Relaxed structures: In0.625Ga0.375As/In0.5625Al0.4375P on InP(001)

Each layer is strained to the substrate's lattice, and an alloy is one quasirandom cell.

A superlattice of the two layers (Al11As24Ga7In30P24), relaxed in r2SCAN:
96
Lattice="8.3226 0 0 0 8.3226 0 0 0 34.3425" pbc="T T T"
Ga 4.171 4.178 0.684
In 8.317 4.182 0.722
In 4.169 8.303 0.743
In 8.315 8.301 0.679
As 2.199 4.161 2.154
As 6.126 4.184 2.154
As 2.063 0 2.275
As 6.261 8.307 2.276
In 6.207 2.124 3.75
In 2.122 2.121 3.795
In 2.123 6.203 3.795
In 6.206 6.204 3.788
As 8.301 2.192 5.296
As 8.311 6.134 5.308
As 4.19 2.078 5.408
As 4.181 6.246 5.421
Ga 8.281 4.16 6.743
Ga 4.202 0.003 6.772
In 8.281 0.004 6.751
Ga 4.192 4.159 6.754
As 2.073 4.161 8.017
As 2.184 0.002 8.127
As 6.237 4.162 8.185
As 6.137 0 8.295
In 2.111 2.119 9.621
Ga 6.204 2.117 9.619
In 2.111 6.204 9.623
Ga 6.204 6.206 9.622
As 8.221 2.073 11.012
As 8.22 6.25 11.02
As 4.258 2.195 11.12
As 4.259 6.131 11.128
In 4.2 0.005 12.565
In 8.278 0.004 12.605
Ga 4.215 4.158 12.594
In 8.292 4.157 12.573
As 2.186 4.157 13.995
As 2.099 0.003 14.106
As 6.155 4.147 14.081
As 6.216 0.015 14.191
In 2.131 2.114 15.646
In 2.134 6.208 15.634
In 6.197 2.115 15.719
In 6.199 6.21 15.666
As 0.006 6.238 17.141
As 0.022 2.079 17.186
As 4.142 2.175 17.328
As 4.165 6.146 17.286
Al 4.17 4.18 18.744
In 8.312 4.177 18.711
In 8.312 8.299 18.74
In 4.172 8.304 18.773
P 6.15 4.16 20.112
P 2.174 4.259 20.051
P 2.073 8.227 20.212
P 6.25 0.001 20.27
Al 6.229 2.131 21.441
Al 2.094 6.189 21.438
Al 6.23 6.192 21.424
In 2.093 2.134 21.483
P 4.169 6.136 22.681
P 8.316 6.122 22.659
P 4.288 2.179 22.81
P 8.199 2.189 22.786
Al 4.199 4.196 24.082
Al 8.286 4.194 24.076
In 4.201 8.281 24.09
In 8.279 8.28 24.087
P 2.08 4.164 25.266
P 6.245 4.281 25.389
P 2.087 0.004 25.476
P 6.231 8.217 25.603
In 2.099 2.146 26.842
In 6.23 2.145 26.848
In 2.098 6.184 26.837
Al 6.232 6.19 26.841
P 4.279 6.114 28.22
P 8.212 6.222 28.152
P 0.003 2.089 28.278
P 4.164 2.199 28.344
In 4.2 8.28 29.616
Al 4.199 4.197 29.652
In 8.281 4.198 29.676
In 8.277 8.276 29.668
P 2.188 4.287 30.946
P 2.101 8.202 31.047
P 6.131 4.167 31.084
P 6.211 8.32 31.185
In 2.12 2.114 32.31
Al 2.118 6.21 32.341
Al 6.204 2.113 32.367
Al 6.206 6.213 32.369
P 0.008 6.219 33.527
P 8.233 2.099 33.606
P 4.251 2.167 33.733
P 4.155 6.155 33.655
